Relaxed structures from a DFT study of Si substituting for Rh at the Σ3 (112)[1-10] symmetric tilt grain boundary in CsCl-type RhAl

They can include metastable forms and reference structures, such as a clean host or a free molecule. Learned potentials proposed many of the starting structures, and made any amorphous part.

A periodic cell (Al96Rh95Si), relaxed in r2SCAN with the first 24 atoms held:
192
Lattice="8.4246 5.159 0 -8.4246 5.159 0 0 0 29.5467" pbc="T T T"
Rh -2.107 2.631 0
Rh 2.106 2.631 0
Al -6.319 5.204 0
Al -2.106 5.204 0
Al 2.106 5.204 0
Al 6.318 5.204 0
Rh -2.106 7.79 0
Rh 2.106 7.79 0
Al 0 1.769 1.339
Al -4.212 6.928 1.339
Al 0 6.928 1.339
Al 4.212 6.928 1.339
Rh -4.213 4.329 1.374
Rh 0 4.329 1.374
Rh 4.213 4.329 1.374
Rh 0 9.488 1.374
Al 0 1.769 28.207
Rh -4.213 4.329 28.173
Rh 0 4.329 28.173
Rh 4.213 4.329 28.173
Al -4.212 6.928 28.207
Al 0 6.928 28.207
Al 4.212 6.928 28.207
Rh 0 9.488 28.173
Al -2.106 3.46 2.475
Al 2.107 3.46 2.477
Rh -6.318 6.054 2.506
Rh -2.105 6.054 2.505
Rh 2.107 6.054 2.507
Rh 6.32 6.054 2.506
Al -2.106 8.619 2.477
Al 2.107 8.619 2.477
Al 0.002 0.019 3.722
Al -4.211 5.178 3.721
Al 0.002 5.178 3.721
Al 4.214 5.178 3.722
Rh -4.211 2.591 3.77
Rh 0.002 2.591 3.77
Rh 4.213 2.592 3.77
Rh 0.002 7.751 3.77
Al -2.104 1.728 4.936
Al 2.108 1.728 4.937
Rh -6.316 4.312 4.948
Rh -2.104 4.314 4.941
Rh 2.108 4.312 4.948
Rh 6.321 4.313 4.945
Al -2.104 6.887 4.933
Al 2.11 6.887 4.937
Rh 0.005 0.861 6.168
Al -4.209 3.449 6.164
Al 0.003 3.449 6.164
Al 4.215 3.45 6.165
Rh -4.211 6.022 6.167
Rh 0.005 6.022 6.166
Rh 4.215 6.02 6.169
Al 0.004 8.609 6.165
Rh -2.102 2.588 7.364
Rh 2.109 2.582 7.377
Al -6.313 5.163 7.379
Al -2.101 5.156 7.358
Al 2.11 5.162 7.379
Al 6.323 5.163 7.37
Rh -2.102 7.743 7.367
Rh 2.111 7.741 7.376
Al 0.006 1.718 8.587
Rh -4.209 4.299 8.585
Rh 0.007 4.299 8.585
Rh 4.214 4.301 8.587
Al -4.211 6.876 8.583
Al 0.009 6.875 8.582
Al 4.216 6.877 8.587
Rh 0.008 9.46 8.587
Al -2.1 3.428 9.811
Al 2.107 3.438 9.82
Rh -6.309 6.014 9.813
Rh -2.1 5.999 9.768
Rh 2.108 6.015 9.813
Rh 6.324 6.025 9.781
Al -2.1 8.604 9.794
Al 2.118 8.598 9.82
Rh 0.008 2.569 10.994
Al -4.199 5.147 11.034
Al 0.001 5.146 11.035
Al -8.416 5.153 11.027
Al 4.217 5.153 11.027
Rh -4.206 7.737 10.982
Rh 0.008 7.737 10.982
Rh 4.217 7.728 10.993
Al -2.1 6.861 12.14
Rh -2.1 4.242 12.248
Rh 6.326 4.262 12.221
Al -2.099 1.679 12.271
Al 2.127 1.695 12.305
Rh -6.28 4.282 12.256
Rh 2.083 4.282 12.256
Al 2.1 6.853 12.306
Rh 0.003 0.801 13.392
Al -4.205 3.375 13.426
Al 0.01 3.376 13.426
Al 4.173 3.428 13.387
Rh -4.09 6.05 13.386
Rh 4.225 5.96 13.393
Rh -0.109 6.051 13.385
Al 0.054 8.586 13.385
Rh -2.095 2.451 14.773
Rh 2.123 2.575 14.774
Al -2.097 4.884 14.773
Al 6.326 5.027 14.773
Al -6.242 5.16 14.773
Al 2.043 5.16 14.773
Si -2.103 7.37 14.773
Rh 2.111 7.735 14.773
Al -4.206 3.376 16.121
Al 0.01 3.377 16.12
Rh 0.002 0.802 16.155
Al 4.173 3.429 16.159
Rh 4.223 5.963 16.153
Rh -4.091 6.051 16.16
Rh -0.111 6.053 16.161
Al 0.054 8.587 16.16
Al 2.126 1.696 17.241
Al 2.099 6.854 17.24
Al -2.099 1.679 17.276
Rh -2.1 4.243 17.298
Rh -6.281 4.283 17.29
Rh 2.082 4.283 17.29
Rh 6.325 4.263 17.326
Al -2.101 6.862 17.406
Al -4.2 5.147 18.512
Al 0 5.147 18.511
Al -8.417 5.154 18.519
Al 4.216 5.154 18.518
Rh 0.008 2.569 18.552
Rh -4.207 7.737 18.564
Rh 0.007 7.738 18.564
Rh 4.217 7.728 18.553
Al -2.1 3.429 19.735
Al 2.107 3.439 19.726
Rh -6.309 6.015 19.733
Rh 2.108 6.015 19.733
Al 2.117 8.598 19.727
Rh -2.1 6 19.779
Rh 6.324 6.025 19.766
Al -2.101 8.605 19.752
Al 0.006 1.718 20.96
Rh -4.209 4.3 20.962
Rh 0.007 4.3 20.962
Rh 4.213 4.302 20.959
Al -4.211 6.876 20.963
Al 0.008 6.876 20.964
Al 4.216 6.877 20.96
Rh 0.008 9.461 20.959
Rh -2.102 2.589 22.182
Rh 2.109 2.583 22.17
Al -6.314 5.163 22.167
Al -2.102 5.157 22.188
Al 2.109 5.163 22.167
Al 6.322 5.164 22.176
Rh -2.102 7.743 22.18
Rh 2.111 7.741 22.17
Rh 0.005 0.861 23.378
Al -4.209 3.449 23.383
Al 0.003 3.449 23.382
Al 4.215 3.45 23.381
Rh -4.211 6.022 23.38
Rh 0.005 6.022 23.381
Rh 4.214 6.021 23.378
Al 0.004 8.609 23.381
Al -2.104 1.728 24.61
Al 2.107 1.728 24.609
Rh -6.316 4.311 24.598
Rh -2.104 4.314 24.606
Rh 2.108 4.311 24.598
Rh 6.321 4.313 24.602
Al -2.104 6.887 24.613
Al 2.109 6.887 24.609
Al 0.002 0.019 25.824
Rh -4.211 2.592 25.776
Rh 0.002 2.591 25.776
Rh 4.213 2.592 25.776
Al -4.212 5.178 25.825
Al 0.002 5.177 25.826
Al 4.214 5.178 25.824
Rh 0.002 7.751 25.776
Rh -6.318 6.053 27.039
Rh -2.105 6.054 27.042
Rh 2.107 6.053 27.039
Rh 6.319 6.054 27.041
Al -2.105 3.46 27.071
Al 2.107 3.46 27.069
Al -2.106 8.62 27.07
Al 2.107 8.62 27.069

A periodic cell (Al96Rh95Si), relaxed in r2SCAN with the first 24 atoms held:
192
Lattice="8.4246 5.159 0 -8.4246 5.159 0 0 0 29.5467" pbc="T T T"
Rh -2.107 2.631 0
Rh 2.106 2.631 0
Al -6.319 5.204 0
Al -2.106 5.204 0
Al 2.106 5.204 0
Al 6.318 5.204 0
Rh -2.106 7.79 0
Rh 2.106 7.79 0
Al 0 1.769 1.339
Al -4.212 6.928 1.339
Al 0 6.928 1.339
Al 4.212 6.928 1.339
Rh -4.213 4.329 1.374
Rh 0 4.329 1.374
Rh 4.213 4.329 1.374
Rh 0 9.488 1.374
Al 0 1.769 28.207
Rh -4.213 4.329 28.173
Rh 0 4.329 28.173
Rh 4.213 4.329 28.173
Al -4.212 6.928 28.207
Al 0 6.928 28.207
Al 4.212 6.928 28.207
Rh 0 9.488 28.173
Al -2.105 3.46 2.479
Al 2.107 3.458 2.48
Rh -6.317 6.051 2.508
Rh -2.105 6.054 2.506
Rh 2.107 6.051 2.508
Rh 6.319 6.052 2.507
Al -2.105 8.617 2.481
Al 2.107 8.617 2.48
Al 0.001 0.013 3.725
Al -4.21 5.174 3.725
Al 0.002 5.175 3.725
Al 4.215 5.172 3.725
Rh -4.212 2.587 3.772
Rh 0.003 2.587 3.772
Rh 4.214 2.588 3.774
Rh 0.002 7.747 3.773
Al -2.103 1.725 4.938
Al 2.109 1.72 4.942
Rh -2.103 4.314 4.941
Al -2.103 6.883 4.948
Al 2.109 6.879 4.942
Rh -6.318 4.304 4.951
Rh 2.11 4.304 4.951
Rh 6.322 4.306 4.951
Rh 0.002 0.852 6.171
Al -4.209 3.443 6.167
Al 0.004 3.443 6.167
Al 4.22 3.437 6.175
Rh -4.212 6.012 6.172
Rh 0.009 6.012 6.172
Rh 4.218 6.011 6.17
Al 0 8.596 6.176
Rh -2.102 2.592 7.354
Rh 2.11 2.568 7.38
Al -6.324 5.144 7.384
Al 2.122 5.145 7.385
Al -2.101 5.16 7.383
Al 6.323 5.152 7.383
Rh -2.101 7.728 7.384
Rh 2.112 7.728 7.38
Al -0.002 1.703 8.585
Rh -4.208 4.291 8.589
Rh 0.008 4.29 8.589
Rh 4.237 4.274 8.595
Al -4.208 6.858 8.597
Al 0.009 6.858 8.597
Al 4.226 6.861 8.585
Rh -0.013 9.434 8.597
Al -2.099 3.443 9.811
Al 2.115 3.414 9.817
Rh -6.339 5.979 9.798
Rh -2.099 6.016 9.82
Rh 2.14 5.979 9.798
Rh 6.326 6.025 9.784
Al 2.112 8.573 9.818
Al -2.098 8.605 9.91
Rh 0.009 2.561 10.991
Al -4.216 5.132 11.033
Al 0.019 5.131 11.034
Al 4.231 5.117 11.019
Rh -4.243 7.69 10.988
Rh 0.047 7.687 10.988
Rh 4.219 7.72 10.991
Al -0.004 10.275 11.021
Al -2.098 1.815 12.242
Al 2.08 1.67 12.3
Rh -6.32 4.252 12.26
Rh -2.097 4.298 12.255
Rh 2.124 4.251 12.26
Al 2.151 6.828 12.301
Al -2.097 6.908 12.281
Si 6.327 4.425 12.558
Rh -0.101 0.766 13.382
Al 4.161 3.326 13.445
Al -4.206 3.373 13.43
Al 0.012 3.374 13.43
Rh 4.333 5.922 13.38
Rh -4.209 5.975 13.389
Rh 0.016 5.976 13.39
Al 0.069 8.486 13.443
Rh 2.106 2.539 14.781
Rh -2.094 2.574 14.777
Al -6.315 5.129 14.768
Al -2.096 5.148 14.767
Al 2.123 5.13 14.767
Rh -2.094 7.738 14.78
Rh 2.128 7.698 14.781
Al 6.328 5.184 14.982
Al -4.205 3.424 16.111
Al 0.012 3.422 16.111
Al 4.22 3.422 16.12
Rh -4.197 6.02 16.149
Rh 0.004 6.019 16.148
Al 0.012 8.581 16.119
Rh 0.025 0.859 16.166
Rh 4.207 6.02 16.166
Al -2.097 1.733 17.275
Al 2.124 1.723 17.264
Rh -6.308 4.286 17.293
Rh -2.097 4.288 17.286
Rh 2.113 4.287 17.292
Rh 6.326 4.279 17.326
Al -2.097 6.875 17.264
Al 2.105 6.882 17.265
Al -8.41 5.165 18.514
Al -4.204 5.165 18.503
Al 0.008 5.164 18.503
Al 4.213 5.166 18.514
Rh -4.205 2.593 18.556
Rh 0.009 2.593 18.555
Rh 4.221 2.589 18.558
Rh 0.007 7.748 18.558
Al -2.099 3.452 19.723
Al 2.113 3.453 19.725
Rh -6.31 6.028 19.737
Rh -2.099 6.023 19.735
Rh 2.112 6.028 19.736
Rh 6.325 6.027 19.74
Al -2.099 8.604 19.743
Al 2.114 8.611 19.725
Al 0.006 1.73 20.954
Rh -4.206 4.315 20.956
Rh 0.006 4.316 20.955
Rh 4.217 4.315 20.958
Al -4.206 6.887 20.955
Al 0.006 6.887 20.955
Al 4.218 6.889 20.954
Rh 0.007 9.474 20.958
Rh -2.101 2.593 22.166
Rh 2.111 2.593 22.167
Al -6.312 5.173 22.166
Al -2.101 5.171 22.166
Al 2.11 5.173 22.166
Al 6.324 5.173 22.168
Rh -2.101 7.75 22.17
Rh 2.111 7.752 22.167
Rh 0.004 0.871 23.375
Al -4.208 3.457 23.376
Al 0.004 3.457 23.376
Al 4.215 3.458 23.377
Rh -4.208 6.03 23.375
Rh 0.004 6.03 23.376
Rh 4.216 6.03 23.375
Al 0.005 8.617 23.378
Al -2.103 1.734 24.605
Al 2.109 1.734 24.605
Rh -6.315 4.318 24.596
Rh -2.103 4.318 24.595
Rh 2.109 4.319 24.596
Rh 6.321 4.318 24.596
Al -2.103 6.892 24.607
Al 2.109 6.893 24.606
Al 0.002 0.023 25.823
Rh -4.21 2.596 25.773
Rh 0.002 2.596 25.773
Rh 4.214 2.596 25.774
Al -4.21 5.181 25.823
Al 0.002 5.181 25.822
Al 4.214 5.182 25.823
Rh 0.002 7.755 25.774
Rh -6.317 6.057 27.038
Rh -2.105 6.056 27.038
Rh 2.107 6.057 27.038
Rh 6.319 6.056 27.038
Al -2.105 3.463 27.068
Al 2.107 3.463 27.067
Al -2.105 8.622 27.068
Al 2.107 8.622 27.068

A periodic cell (Al96Rh95Si), relaxed in r2SCAN with the first 24 atoms held:
192
Lattice="8.4246 5.159 0 -8.4246 5.159 0 0 0 29.5467" pbc="T T T"
Rh -2.107 2.631 0
Rh 2.106 2.631 0
Al -6.319 5.204 0
Al -2.106 5.204 0
Al 2.106 5.204 0
Al 6.318 5.204 0
Rh -2.106 7.79 0
Rh 2.106 7.79 0
Al 0 1.769 1.339
Al -4.212 6.928 1.339
Al 0 6.928 1.339
Al 4.212 6.928 1.339
Rh -4.213 4.329 1.374
Rh 0 4.329 1.374
Rh 4.213 4.329 1.374
Rh 0 9.488 1.374
Al 0 1.769 28.207
Rh -4.213 4.329 28.173
Rh 0 4.329 28.173
Rh 4.213 4.329 28.173
Al -4.212 6.928 28.207
Al 0 6.928 28.207
Al 4.212 6.928 28.207
Rh 0 9.488 28.173
Al -2.105 3.458 2.482
Al 2.107 3.458 2.481
Rh -6.318 6.052 2.512
Rh -2.105 6.052 2.511
Rh 2.107 6.051 2.511
Rh 6.32 6.051 2.511
Al -2.105 8.617 2.482
Al 2.107 8.618 2.482
Al 0.002 0.015 3.728
Al -4.211 5.174 3.729
Al 0.002 5.174 3.728
Al 4.215 5.174 3.728
Rh -4.211 2.589 3.773
Rh 0.002 2.588 3.777
Rh 4.214 2.588 3.776
Rh 0.002 7.747 3.777
Al -2.104 1.723 4.946
Al 2.109 1.723 4.947
Al -2.104 6.882 4.947
Al 2.109 6.882 4.946
Rh -6.317 4.307 4.958
Rh -2.103 4.307 4.957
Rh 2.109 4.306 4.958
Rh 6.321 4.305 4.958
Rh 0.004 0.857 6.178
Al -4.208 3.441 6.17
Al 0.004 3.442 6.177
Al 4.216 3.442 6.177
Rh -4.208 6.016 6.179
Rh 0.004 6.016 6.178
Rh 4.216 6.017 6.174
Al 0.003 8.601 6.178
Rh -2.1 2.573 7.39
Rh 2.112 2.575 7.394
Al -6.314 5.155 7.39
Al -2.1 5.155 7.39
Al 2.111 5.154 7.389
Al 6.323 5.154 7.389
Rh -2.102 7.733 7.394
Rh 2.11 7.732 7.389
Al 0.008 1.706 8.601
Rh -4.206 4.286 8.585
Rh 0.004 4.295 8.602
Rh 4.218 4.291 8.602
Al -4.207 6.868 8.609
Al 0.005 6.865 8.601
Al 4.218 6.862 8.595
Rh 0.008 9.454 8.601
Al -2.102 3.431 9.837
Al 2.115 3.425 9.835
Rh -6.304 5.998 9.833
Rh -2.108 6 9.833
Rh 2.114 6.001 9.822
Rh 6.324 6.001 9.822
Al -2.101 8.584 9.836
Al 2.116 8.59 9.836
Rh -0.006 2.571 10.994
Al -4.204 5.128 11.017
Al 4.22 5.131 11.041
Rh 0.022 7.731 10.995
Rh 4.219 7.723 10.996
Al 0.018 10.295 11.05
Al -0.003 5.136 11.05
Rh -4.206 7.692 11.053
Al -2.097 1.698 12.29
Al 2.086 1.716 12.289
Rh -6.241 4.303 12.312
Rh -2.167 4.3 12.311
Rh 2.107 4.256 12.265
Rh 6.334 4.256 12.266
Al -2.07 6.874 12.289
Al 2.113 6.857 12.291
Rh 0.009 0.834 13.388
Al -4.203 3.265 13.433
Al -0.008 3.394 13.426
Al 4.22 3.427 13.434
Rh 0.007 5.993 13.388
Rh 4.221 5.957 13.396
Al 0.024 8.553 13.427
Si -4.206 5.935 13.582
Rh -2.095 2.534 14.781
Rh 2.099 2.558 14.773
Al -6.436 5.098 14.813
Al -1.974 5.098 14.812
Al 2.106 5.127 14.777
Al 6.336 5.126 14.777
Rh -2.078 7.717 14.774
Rh 2.12 7.694 14.781
Rh -4.205 6.005 15.977
Al -4.203 3.405 16.105
Al 0.014 3.408 16.121
Al 4.221 3.432 16.11
Al 0.004 8.566 16.122
Rh -0.013 0.856 16.166
Rh 0.029 6.015 16.166
Rh 4.221 6.007 16.153
Al 2.117 1.716 17.237
Al -2.102 6.875 17.237
Al -2.111 1.718 17.266
Rh -6.3 4.295 17.275
Rh -2.11 4.295 17.275
Rh 2.116 4.28 17.294
Rh 6.325 4.28 17.293
Al 2.127 6.877 17.265
Rh -4.205 2.594 18.549
Rh 0.002 2.589 18.549
Al -8.419 5.16 18.508
Al -4.206 5.163 18.473
Al 0.009 5.16 18.507
Al 4.219 5.16 18.503
Rh -4.205 7.721 18.512
Rh 0.012 7.747 18.549
Al -2.1 3.449 19.72
Al 2.114 3.444 19.715
Rh -6.309 6.023 19.719
Rh -2.103 6.022 19.718
Rh 2.115 6.024 19.732
Rh 6.322 6.023 19.731
Al -2.101 8.603 19.715
Al 2.113 8.608 19.72
Al 0.006 1.724 20.948
Rh -4.207 4.313 20.946
Rh 0.004 4.311 20.948
Rh 4.217 4.304 20.939
Al -4.207 6.882 20.94
Al 0.004 6.883 20.948
Al 4.218 6.885 20.949
Rh 0.006 9.47 20.948
Rh -2.102 2.59 22.16
Rh 2.111 2.589 22.155
Al -6.314 5.169 22.157
Al -2.102 5.169 22.157
Al 2.111 5.168 22.16
Al 6.322 5.168 22.16
Rh -2.103 7.747 22.155
Rh 2.111 7.749 22.16
Rh 0.003 0.868 23.369
Al -4.209 3.455 23.371
Al 0.003 3.454 23.372
Al 4.216 3.453 23.37
Rh -4.209 6.027 23.367
Rh 0.004 6.026 23.369
Rh 4.216 6.025 23.367
Al 0.003 8.613 23.371
Al -2.104 1.731 24.601
Al 2.109 1.731 24.6
Rh -6.316 4.316 24.59
Rh -2.104 4.316 24.59
Rh 2.109 4.315 24.59
Rh 6.321 4.314 24.589
Al -2.104 6.89 24.6
Al 2.109 6.89 24.601
Al 0.002 0.021 25.819
Rh -4.211 2.594 25.77
Rh 0.001 2.595 25.77
Rh 4.214 2.594 25.77
Al -4.211 5.179 25.819
Al 0.002 5.179 25.819
Al 4.215 5.179 25.819
Rh 0.001 7.753 25.77
Rh -6.318 6.055 27.035
Rh -2.105 6.055 27.036
Rh 2.107 6.054 27.035
Rh 6.319 6.055 27.035
Al -2.106 3.462 27.065
Al 2.107 3.461 27.066
Al -2.105 8.621 27.065
Al 2.107 8.621 27.065

A slab (Al96Rh95Si), relaxed in r2SCAN with the first 24 atoms held:
192
Lattice="8.4246 5.159 0 -8.4246 5.159 0 0 0 41.01" pbc="T T F"
Rh -4.213 4.344 18.525
Rh 0 4.344 18.525
Rh 4.213 4.344 18.525
Rh 0 9.503 18.525
Al 0 1.785 18.557
Al -4.212 6.944 18.557
Al 0 6.944 18.557
Al 4.212 6.944 18.557
Rh -2.107 2.648 19.896
Rh 2.106 2.648 19.896
Al -6.319 5.22 19.896
Al -2.106 5.22 19.896
Al 2.106 5.22 19.896
Al 6.318 5.22 19.896
Rh -2.106 7.807 19.896
Rh 2.106 7.807 19.896
Al 0 1.784 21.236
Al -4.212 6.943 21.236
Al 0 6.943 21.236
Al 4.212 6.943 21.236
Rh -4.213 4.344 21.27
Rh 0 4.344 21.27
Rh 4.213 4.344 21.27
Rh 0 9.503 21.27
Al 0.001 3.401 6.514
Al -0.016 8.56 6.515
Rh -0.027 0.814 6.604
Al 4.206 3.444 6.59
Al -4.219 3.609 6.561
Rh 0.015 5.972 6.605
Rh -4.218 6.06 6.589
Al 2.083 1.655 7.532
Al -2.095 6.814 7.531
Al -2.128 1.63 7.558
Rh -6.325 4.194 7.644
Rh -2.113 4.194 7.645
Al 2.115 6.789 7.559
Rh 2.12 4.224 7.677
Rh 6.292 4.225 7.678
Al 4.206 5.163 8.762
Rh 4.205 7.681 8.849
Rh -0.01 2.551 8.926
Al -0.009 5.136 8.868
Al -4.219 5.16 8.868
Rh -4.219 7.72 8.937
Rh -0.003 7.71 8.927
Al -0.004 10.295 8.868
Al -2.121 3.423 10.037
Al 2.108 8.582 10.037
Al 2.101 3.423 10.052
Rh -6.326 6.005 10.098
Rh -2.111 6.005 10.097
Rh 2.115 6.004 10.097
Rh 6.297 6.005 10.096
Al -2.113 8.582 10.053
Al -0.012 1.707 11.296
Rh -4.218 4.29 11.304
Rh -0.003 4.29 11.305
Rh 4.207 4.291 11.303
Al -4.217 6.869 11.306
Al 0.002 6.866 11.297
Al 4.207 6.872 11.28
Rh -0.009 9.45 11.306
Rh -2.114 2.589 12.515
Rh 2.099 2.585 12.522
Al -6.324 5.161 12.502
Al -2.11 5.161 12.502
Al 2.104 5.16 12.501
Al 6.31 5.16 12.502
Rh -2.109 7.744 12.523
Rh 2.104 7.748 12.515
Rh -0.006 0.865 13.722
Al -4.216 3.453 13.721
Al -0.005 3.452 13.721
Al 4.209 3.455 13.717
Rh -4.216 6.026 13.727
Rh -0.002 6.024 13.722
Rh 4.208 6.027 13.718
Al -0.003 8.611 13.721
Al -2.11 1.736 14.947
Al 2.103 1.736 14.95
Rh -6.321 4.321 14.944
Rh -2.109 4.321 14.944
Rh 2.104 4.321 14.944
Rh 6.315 4.321 14.944
Al -2.109 6.895 14.949
Al 2.104 6.894 14.947
Rh -4.214 2.601 16.122
Rh -0.003 2.601 16.123
Rh 4.211 2.603 16.124
Rh -0.001 7.76 16.123
Al -0.003 0.028 16.169
Al -4.214 5.187 16.17
Al -0.002 5.187 16.169
Al 4.21 5.188 16.167
Al -2.107 3.473 17.414
Al 2.106 3.473 17.413
Rh -6.32 6.066 17.387
Rh -2.107 6.066 17.387
Rh 2.105 6.066 17.387
Rh 6.317 6.066 17.387
Al -2.107 8.632 17.413
Al 2.105 8.632 17.414
Al -2.107 3.474 22.378
Al 2.105 3.473 22.377
Rh -6.32 6.067 22.407
Rh -2.107 6.067 22.407
Rh 2.104 6.067 22.407
Rh 6.317 6.068 22.407
Al -2.107 8.633 22.377
Al 2.105 8.633 22.378
Al -0.002 0.03 23.625
Al -4.215 5.189 23.625
Al -0.003 5.189 23.625
Al 4.21 5.189 23.623
Rh -4.215 2.604 23.671
Rh -0.002 2.604 23.673
Rh 4.21 2.603 23.672
Rh -0.002 7.763 23.672
Al -2.109 1.738 24.841
Al 2.103 1.736 24.841
Al -2.11 6.896 24.841
Al 2.102 6.896 24.841
Rh -6.322 4.321 24.854
Rh -2.11 4.321 24.853
Rh 2.103 4.321 24.851
Rh 6.316 4.321 24.851
Rh -0.004 0.873 26.074
Al -4.217 3.457 26.074
Al -0.004 3.458 26.076
Al 4.208 3.456 26.07
Rh -4.217 6.031 26.074
Rh -0.005 6.032 26.073
Rh 4.208 6.031 26.068
Al -0.005 8.617 26.076
Rh -2.111 2.588 27.283
Rh 2.101 2.586 27.282
Al -6.324 5.167 27.284
Al -2.111 5.168 27.284
Al 2.099 5.168 27.28
Al 6.314 5.167 27.28
Rh -2.111 7.745 27.281
Rh 2.1 7.747 27.284
Al -0.005 1.725 28.513
Rh -4.219 4.309 28.495
Rh -0.005 4.311 28.494
Rh 4.206 4.307 28.481
Al -4.218 6.881 28.513
Al -0.008 6.884 28.512
Al 4.206 6.879 28.499
Rh -0.008 9.47 28.494
Al -2.11 3.432 29.716
Al 2.099 3.43 29.714
Rh -6.329 6.007 29.712
Rh -2.11 6.008 29.712
Rh 2.098 6.012 29.704
Rh 6.311 6.013 29.704
Al -2.114 8.589 29.714
Al 2.096 8.591 29.716
Rh -0.005 2.579 30.912
Rh 4.204 2.577 30.906
Al 4.204 5.135 30.937
Rh -0.012 7.738 30.912
Rh 4.204 7.72 30.906
Al -4.22 5.156 30.962
Al -0.001 5.152 30.978
Al 8.409 5.153 30.978
Al -2.104 1.687 32.148
Rh -6.342 4.257 32.113
Rh -2.099 4.258 32.112
Rh 2.112 4.276 32.099
Rh 6.295 4.278 32.098
Al 2.088 6.845 32.148
Al 2.093 1.702 32.157
Al -2.111 6.862 32.157
Al -4.22 3.474 33.343
Rh -4.222 5.967 33.334
Rh -0.013 0.792 33.36
Rh -0.005 5.949 33.361
Rh 4.204 5.934 33.359
Al -0.005 3.389 33.52
Al 4.204 3.385 33.516
Al -0.012 8.549 33.521
Rh 2.098 2.534 34.431
Rh -2.114 7.692 34.429
Rh -2.191 2.502 34.475
Al -6.298 5.11 34.541
Al -2.147 5.11 34.543
Al 2.059 5.097 34.507
Al 6.35 5.096 34.507
Rh 2.176 7.662 34.474
Si 4.205 7.279 35.49
